Relaxed structures from a DFT study of a free-standing (111) film of 2 cation layers cut from polar orthorhombic (Pca21) HfO2; polar axis c, with 4 × (O replaced by 2 F) on each face per 45 Å² cell, faces named by its polarization as cut

They can include metastable forms, forms that only their symmetry keeps from distorting, and reference structures, such as a clean host or a free molecule. Many lattices were held, and may come from another functional. Learned potentials proposed many of the starting structures, and made any amorphous part.

A film (16 F, 8 Hf and 8 O atoms), relaxed in r2SCAN+rVV10:
32
Lattice="7.1084 0 0 3.5377 6.319 0 0 0 23.3" pbc="T T F"
F 3.304 4.555 7.006
F 5.781 1.811 7.708
F 8.004 3.101 8.035
F 5.627 4.587 8.251
F 8.71 5.782 8.356
F 0.817 0.46 8.522
F 3.692 2.641 8.737
Hf 3.538 4.851 8.847
Hf 7.296 4.584 9.444
Hf 5.305 1.383 9.501
Hf 1.792 1.943 9.57
O 3.369 0.381 9.832
O 9.196 3.887 9.953
O 6.743 2.706 10.169
F 4.843 4.574 10.488
O 9.932 6.298 10.506
O 1.527 1.24 11.402
O 4.501 2.086 11.37
O 7.234 4.775 11.476
Hf 3.325 0.399 12.028
Hf 5.714 3.554 12.161
Hf 0.045 0.06 12.382
F 3.174 4.277 12.42
O 5.361 5.531 12.866
F 5.114 0.107 13.018
F 6.812 2.001 12.986
F 2.839 1.716 13.694
F 4.886 3.251 14.038
F 8.083 3.891 14.218
Hf 2.861 3.637 14.451
F 3.332 5.607 14.489
F 3.013 3.283 16.294

A film (16 F, 8 Hf and 8 O atoms), relaxed in r2SCAN+rVV10:
32
Lattice="7.1084 0 0 3.5377 6.319 0 0 0 21.5" pbc="T T F"
F 7.685 3.285 6.982
F 3.285 4.715 6.995
F 6.735 1.09 7.105
F 8.061 5.948 7.279
F 3.273 1.899 7.635
F 5.243 3.303 7.698
F 5.536 6.059 7.714
Hf 1.311 1.651 8.193
Hf 5.16 1.191 8.486
Hf 7.103 4.595 8.555
Hf 3.643 4.278 8.811
O 8.888 3.615 8.982
F 6.76 2.448 9.222
O 10.25 6.272 9.331
O 7.623 6.252 9.681
O 5.472 4.658 9.792
O 4.333 2.405 10.017
O 1.719 1.188 10.103
F 7.56 4.023 11.044
Hf 0.342 0.152 11.293
Hf 3.362 1.083 11.273
O 3.371 4.472 11.29
Hf 5.534 3.811 11.628
F 6.394 1.822 11.662
O 5.62 5.851 12.059
F 8.158 6.161 12.313
F 1.895 2.24 12.369
F 4.296 2.482 12.657
Hf 8.935 4.286 12.742
F 10.28 5.912 13.216
F 6.901 3.887 13.275
F 2.233 3.833 14.518

A film (16 F, 8 Hf and 8 O atoms), relaxed in r2SCAN+rVV10:
32
Lattice="7.1084 0 0 3.5377 6.319 0 0 0 23.4" pbc="T T F"
F 3.404 4.442 7.009
F 5.842 1.923 7.772
F 8.064 3.054 8.08
F 5.679 4.595 8.321
O 8.769 5.76 8.471
F 0.774 0.438 8.618
F 3.69 2.578 8.737
Hf 3.474 4.821 8.849
Hf 5.262 1.239 9.446
Hf 7.39 4.638 9.393
Hf 1.866 1.893 9.585
O 3.344 0.367 9.867
F 6.796 2.612 10.113
O 9.201 3.808 10.061
F 4.763 4.509 10.51
O 6.391 0.015 10.666
O 1.539 1.272 11.443
O 4.533 2.047 11.377
O 7.101 4.716 11.463
Hf 3.323 0.382 12.055
Hf 5.518 3.643 12.257
Hf 7.129 0.158 12.474
F 3.285 4.257 12.516
F 6.749 2.111 12.967
O 5.339 5.615 12.961
F 5.079 0.083 13.097
F 2.87 1.758 13.726
F 4.892 3.305 14.194
F 8.076 3.897 14.3
Hf 2.843 3.645 14.558
F 3.294 5.613 14.582
F 2.97 3.245 16.391
